Relaxed structures: P-3m1 MgCl2(0001) on P63mc CdS(11-20)

13 cells of MgCl2(0001) on 3 of CdS(11-20), with [4-510] along [1-101]; the film is strained by +3.5% and −4.3% in the plane and +0.4% along its normal. The learned potential PET-MAD placed the film on the substrate, for up to three pairs of terminations. DFT then relaxed up to 6 Å on each side of the interface, with the rest of the substrate held and the rest of the film rigid, and the same atoms of each slab alone.

The interface (54 Cd, 104 Cl, 52 Mg and 54 S atoms), relaxed in r2SCAN+rVV10:
264
Lattice="6.7608 7.1867 0 -13.5215 7.1867 0 0 0 53.76" pbc="T T F"
S 0.743 2.268 6.781
S -2.638 4.918 6.785
S 4.123 4.918 6.785
S -6.018 9.455 6.781
S 0.743 9.455 6.781
S -2.638 12.104 6.785
Cd -3.713 2.802 7.399
Cd -7.093 4.382 7.399
Cd -0.332 4.382 7.399
Cd -10.474 9.989 7.399
Cd -3.713 9.989 7.399
Cd -7.093 11.569 7.399
Cd -0.008 1.165 8.902
Cd -10.15 6.02 8.906
Cd -3.39 6.02 8.906
Cd 3.371 6.02 8.906
Cd -6.769 8.352 8.902
Cd -0.008 8.352 8.902
S -5.955 5.948 9.002
S 0.806 5.948 9.002
S -9.335 8.425 9.002
S -2.574 8.425 9.002
S 4.187 8.425 9.002
S -5.955 13.135 9.002
S 0.809 2.373 11.024
S -2.571 4.813 11.025
S 4.19 4.813 11.025
S -5.952 9.56 11.024
S 0.809 9.56 11.024
S -2.571 11.999 11.025
Cd -3.404 2.417 11.095
Cd -6.784 4.767 11.095
Cd -0.023 4.767 11.095
Cd -10.165 9.604 11.095
Cd -3.404 9.604 11.095
Cd -6.784 11.954 11.095
Cd 0.003 1.198 13.121
Cd -10.138 5.989 13.121
S -5.918 5.989 13.121
Cd -3.378 5.989 13.121
S 0.842 5.989 13.121
Cd 3.383 5.989 13.121
S -9.299 8.385 13.121
Cd -6.758 8.385 13.121
S -2.538 8.384 13.121
Cd 0.003 8.385 13.121
S 4.223 8.385 13.121
S -5.918 13.176 13.121
Cd -3.378 2.396 15.196
S 0.842 2.396 15.196
Cd -6.758 4.791 15.196
S -2.538 4.791 15.196
Cd 0.003 4.791 15.196
S 4.223 4.791 15.196
Cd -10.138 9.582 15.196
S -5.918 9.582 15.196
Cd -3.378 9.582 15.196
S 0.842 9.582 15.196
Cd -6.758 11.978 15.196
S -2.538 11.978 15.196
Cd 0.003 1.198 17.27
Cd -10.138 5.989 17.27
S -5.918 5.989 17.27
Cd -3.378 5.989 17.27
S 0.842 5.989 17.27
Cd 3.383 5.989 17.27
S -9.299 8.385 17.27
Cd -6.758 8.385 17.27
S -2.538 8.384 17.27
Cd 0.003 8.385 17.27
S 4.223 8.385 17.27
S -5.918 13.176 17.27
Cd -3.391 2.41 19.31
Cd -6.773 4.781 19.312
Cd -0.013 4.767 19.303
Cd -10.153 9.599 19.308
Cd -3.397 9.601 19.306
Cd -6.776 11.963 19.307
S 0.822 2.37 19.365
S -2.557 4.809 19.357
S 4.2 4.812 19.362
S -5.941 9.566 19.357
S 0.823 9.568 19.352
S -2.558 11.999 19.362
S 0.811 5.948 21.401
S -5.933 5.963 21.404
Cd -0.021 8.35 21.439
S -9.312 8.423 21.402
S -2.576 8.428 21.409
S 4.193 8.411 21.405
S -5.941 13.144 21.401
Cd -0.011 1.168 21.473
Cd -10.142 6.025 21.466
Cd -3.374 6.017 21.466
Cd 3.367 6.01 21.471
Cd -6.75 8.367 21.474
Cd -3.696 2.777 23.031
Cd -7.058 4.414 23.032
Cd -0.281 4.384 23.036
Cd -10.445 9.949 23.044
Cd -3.667 10.002 23.043
Cd -7.076 11.606 23.031
S 0.753 2.236 23.61
S -2.607 4.904 23.576
S 4.118 4.912 23.599
S 0.732 9.442 23.561
S -5.995 9.481 23.59
S -2.612 12.143 23.601
Cl -1.51 2.735 26.728
Cl 2.172 3.298 26.711
Cl -7.179 4.929 26.722
Cl 0.075 6.045 26.7
Cl 3.711 6.618 26.742
Cl -12.941 7.128 26.701
Cl -9.286 7.702 26.674
Cl -2.02 8.805 26.708
Cl -7.72 11.008 26.727
Cl -4.123 11.537 26.732
Cl -3.593 5.485 26.811
Cl -5.64 8.215 26.791
Cl 1.675 9.374 26.807
Mg -9.136 5.656 28.046
Mg 0.241 4.008 28.08
Mg 3.886 4.567 28.093
Mg -1.846 6.77 28.099
Mg 1.813 7.327 28.136
Mg 5.441 7.879 28.096
Mg -11.204 8.425 28.057
Mg -7.565 8.973 28.107
Mg -3.931 9.523 28.131
Mg -0.281 10.085 28.109
Mg -6.009 12.294 28.116
Mg -3.391 3.46 28.184
Mg -5.479 6.215 28.193
Cl 0.417 1.969 29.453
Cl -5.336 4.173 29.544
Cl -1.642 4.744 29.5
Cl 1.963 5.282 29.479
Cl -11.031 6.401 29.451
Cl -7.441 6.933 29.487
Cl -3.729 7.511 29.532
Cl -0.126 8.044 29.481
Cl 3.552 8.6 29.529
Cl -9.486 9.706 29.461
Cl -5.849 10.26 29.503
Cl -2.197 10.826 29.466
Cl -7.917 13.029 29.484
Cl -1.58 2.643 32.584
Cl 2.061 3.195 32.584
Cl -7.3 4.854 32.584
Cl -3.66 5.407 32.584
Cl -0.02 5.96 32.584
Cl 3.621 6.512 32.584
Cl -13.021 7.065 32.584
Cl -9.381 7.618 32.584
Cl -5.74 8.171 32.584
Cl -2.1 8.724 32.584
Cl 1.541 9.277 32.584
Cl -7.821 10.935 32.584
Cl -4.18 11.488 32.584
Mg -3.493 3.373 33.958
Mg 0.147 3.925 33.958
Mg 3.788 4.478 33.958
Mg -9.214 5.584 33.958
Mg -5.573 6.137 33.958
Mg -1.933 6.689 33.958
Mg 1.707 7.242 33.958
Mg 5.348 7.795 33.958
Mg -11.294 8.348 33.958
Mg -7.654 8.901 33.958
Mg -4.013 9.454 33.958
Mg -0.373 10.006 33.958
Mg -6.094 12.218 33.958
Cl 0.314 1.891 35.329
Cl -5.407 4.102 35.329
Cl -1.766 4.655 35.329
Cl 1.874 5.208 35.329
Cl -11.128 6.313 35.329
Cl -7.487 6.866 35.329
Cl -3.847 7.419 35.329
Cl -0.206 7.972 35.329
Cl 3.434 8.525 35.329
Cl -9.567 9.63 35.329
Cl -5.927 10.183 35.329
Cl -2.287 10.736 35.329
Cl -8.007 12.947 35.329
Cl -1.58 2.643 38.45
Cl 2.061 3.195 38.45
Cl -7.3 4.854 38.45
Cl -3.66 5.407 38.45
Cl -0.02 5.96 38.45
Cl 3.621 6.512 38.45
Cl -13.021 7.065 38.45
Cl -9.381 7.618 38.45
Cl -5.74 8.171 38.45
Cl -2.1 8.724 38.45
Cl 1.541 9.277 38.45
Cl -7.821 10.935 38.45
Cl -4.18 11.488 38.45
Mg -3.493 3.373 39.823
Mg 0.147 3.925 39.823
Mg 3.788 4.478 39.823
Mg -9.214 5.584 39.823
Mg -5.573 6.137 39.823
Mg -1.933 6.689 39.823
Mg 1.707 7.242 39.823
Mg 5.348 7.795 39.823
Mg -11.294 8.348 39.823
Mg -7.654 8.901 39.823
Mg -4.013 9.454 39.823
Mg -0.373 10.006 39.823
Mg -6.094 12.218 39.823
Cl 0.314 1.891 41.195
Cl -5.407 4.102 41.195
Cl -1.766 4.655 41.195
Cl 1.874 5.208 41.195
Cl -11.128 6.313 41.195
Cl -7.487 6.866 41.195
Cl -3.847 7.419 41.195
Cl -0.206 7.972 41.195
Cl 3.434 8.525 41.195
Cl -9.567 9.63 41.195
Cl -5.927 10.183 41.195
Cl -2.287 10.736 41.195
Cl -8.007 12.947 41.195
Cl -1.659 2.571 44.255
Cl 1.981 3.124 44.255
Cl -7.38 4.783 44.255
Cl -3.739 5.335 44.255
Cl -0.099 5.888 44.255
Cl 3.541 6.441 44.255
Cl -13.101 6.994 44.255
Cl -9.46 7.547 44.255
Cl -5.82 8.1 44.255
Cl -2.179 8.652 44.255
Cl 1.461 9.205 44.255
Cl -7.9 10.864 44.255
Cl -4.26 11.417 44.255
Mg -3.576 3.3 45.626
Mg 0.064 3.853 45.626
Mg 3.705 4.406 45.626
Mg -9.297 5.512 45.626
Mg -5.656 6.064 45.626
Mg -2.016 6.617 45.626
Mg 1.624 7.17 45.626
Mg 5.265 7.723 45.626
Mg -11.377 8.276 45.626
Mg -7.737 8.829 45.626
Mg -4.096 9.381 45.626
Mg -0.456 9.934 45.626
Mg -6.177 12.146 45.626
Cl 0.233 1.819 47.005
Cl -5.487 4.03 47.005
Cl -1.847 4.583 47.005
Cl 1.794 5.135 47.005
Cl -11.208 6.241 47.005
Cl -7.567 6.794 47.005
Cl -3.927 7.347 47.005
Cl -0.287 7.9 47.005
Cl 3.354 8.452 47.005
Cl -9.648 9.558 47.005
Cl -6.007 10.111 47.005
Cl -2.367 10.664 47.005
Cl -8.088 12.875 47.005

The strained slab of P-3m1 MgCl2(0001) alone (104 Cl and 52 Mg atoms), relaxed in r2SCAN+rVV10:
156
Lattice="6.7608 7.1867 0 -13.5215 7.1867 0 0 0 33.6" pbc="T T F"
Cl -1.512 2.723 6.674
Cl 2.13 3.277 6.674
Cl -7.233 4.936 6.673
Cl -3.592 5.489 6.673
Cl 0.048 6.041 6.674
Cl 3.689 6.594 6.673
Cl -12.953 7.146 6.675
Cl -9.313 7.699 6.674
Cl -5.673 8.252 6.674
Cl -2.031 8.805 6.675
Cl 1.609 9.359 6.673
Cl -7.752 11.017 6.673
Cl -4.112 11.57 6.674
Mg -3.425 3.456 8.056
Mg 0.215 4.008 8.056
Mg 3.856 4.562 8.055
Mg -9.146 5.667 8.056
Mg -5.505 6.22 8.056
Mg -1.866 6.772 8.056
Mg 1.775 7.326 8.056
Mg 5.416 7.878 8.056
Mg -11.226 8.431 8.057
Mg -7.586 8.984 8.055
Mg -3.946 9.536 8.056
Mg -0.304 10.09 8.056
Mg -6.026 12.301 8.057
Cl 0.381 1.97 9.428
Cl -5.339 4.182 9.429
Cl -1.699 4.735 9.429
Cl 1.942 5.288 9.428
Cl -11.06 6.394 9.428
Cl -7.42 6.948 9.427
Cl -3.78 7.499 9.428
Cl -0.14 8.053 9.428
Cl 3.502 8.606 9.429
Cl -9.5 9.711 9.427
Cl -5.86 10.263 9.428
Cl -2.22 10.816 9.428
Cl -7.94 13.027 9.429
Cl -1.588 2.64 12.507
Cl 2.052 3.193 12.507
Cl -7.309 4.851 12.507
Cl -3.669 5.404 12.507
Cl -0.028 5.957 12.507
Cl 3.612 6.51 12.507
Cl -13.03 7.063 12.507
Cl -9.389 7.615 12.507
Cl -5.749 8.168 12.507
Cl -2.109 8.721 12.507
Cl 1.532 9.274 12.507
Cl -7.829 10.932 12.507
Cl -4.189 11.485 12.507
Mg -3.502 3.37 13.88
Mg 0.139 3.923 13.88
Mg 3.779 4.476 13.88
Mg -9.223 5.581 13.88
Mg -5.582 6.134 13.88
Mg -1.942 6.687 13.88
Mg 1.699 7.24 13.88
Mg 5.339 7.793 13.88
Mg -11.303 8.345 13.88
Mg -7.662 8.898 13.88
Mg -4.022 9.451 13.88
Mg -0.381 10.004 13.88
Mg -6.102 12.215 13.88
Cl 0.305 1.888 15.252
Cl -5.416 4.1 15.252
Cl -1.775 4.653 15.252
Cl 1.865 5.205 15.252
Cl -11.136 6.311 15.252
Cl -7.496 6.864 15.252
Cl -3.855 7.417 15.252
Cl -0.215 7.969 15.252
Cl 3.425 8.522 15.252
Cl -9.576 9.628 15.252
Cl -5.936 10.181 15.252
Cl -2.295 10.734 15.252
Cl -8.016 12.945 15.252
Cl -1.588 2.64 18.372
Cl 2.052 3.193 18.372
Cl -7.309 4.851 18.372
Cl -3.669 5.404 18.372
Cl -0.028 5.957 18.372
Cl 3.612 6.51 18.372
Cl -13.03 7.063 18.372
Cl -9.389 7.615 18.372
Cl -5.749 8.168 18.372
Cl -2.109 8.721 18.372
Cl 1.532 9.274 18.372
Cl -7.829 10.932 18.372
Cl -4.189 11.485 18.372
Mg -3.502 3.37 19.745
Mg 0.139 3.923 19.745
Mg 3.779 4.476 19.745
Mg -9.223 5.581 19.745
Mg -5.582 6.134 19.745
Mg -1.942 6.687 19.745
Mg 1.699 7.24 19.745
Mg 5.339 7.793 19.745
Mg -11.303 8.345 19.745
Mg -7.662 8.898 19.745
Mg -4.022 9.451 19.745
Mg -0.381 10.004 19.745
Mg -6.102 12.215 19.745
Cl 0.305 1.888 21.117
Cl -5.416 4.1 21.117
Cl -1.775 4.653 21.117
Cl 1.865 5.205 21.117
Cl -11.136 6.311 21.117
Cl -7.496 6.864 21.117
Cl -3.855 7.417 21.117
Cl -0.215 7.969 21.117
Cl 3.425 8.522 21.117
Cl -9.576 9.628 21.117
Cl -5.936 10.181 21.117
Cl -2.295 10.734 21.117
Cl -8.016 12.945 21.117
Cl -1.668 2.569 24.178
Cl 1.972 3.122 24.178
Cl -7.389 4.78 24.178
Cl -3.748 5.333 24.178
Cl -0.108 5.886 24.178
Cl 3.533 6.439 24.178
Cl -13.109 6.991 24.178
Cl -9.469 7.544 24.178
Cl -5.828 8.097 24.178
Cl -2.188 8.65 24.178
Cl 1.453 9.203 24.178
Cl -7.909 10.861 24.178
Cl -4.268 11.414 24.178
Mg -3.585 3.298 25.548
Mg 0.056 3.851 25.548
Mg 3.696 4.404 25.548
Mg -9.306 5.509 25.548
Mg -5.665 6.062 25.548
Mg -2.025 6.615 25.548
Mg 1.616 7.168 25.548
Mg 5.256 7.72 25.548
Mg -11.386 8.273 25.548
Mg -7.745 8.826 25.548
Mg -4.105 9.379 25.548
Mg -0.465 9.932 25.548
Mg -6.185 12.143 25.548
Cl 0.225 1.816 26.927
Cl -5.496 4.027 26.927
Cl -1.855 4.58 26.927
Cl 1.785 5.133 26.927
Cl -11.217 6.239 26.927
Cl -7.576 6.791 26.927
Cl -3.936 7.344 26.927
Cl -0.295 7.897 26.927
Cl 3.345 8.45 26.927
Cl -9.656 9.556 26.927
Cl -6.016 10.108 26.927
Cl -2.376 10.661 26.927
Cl -8.096 12.872 26.927
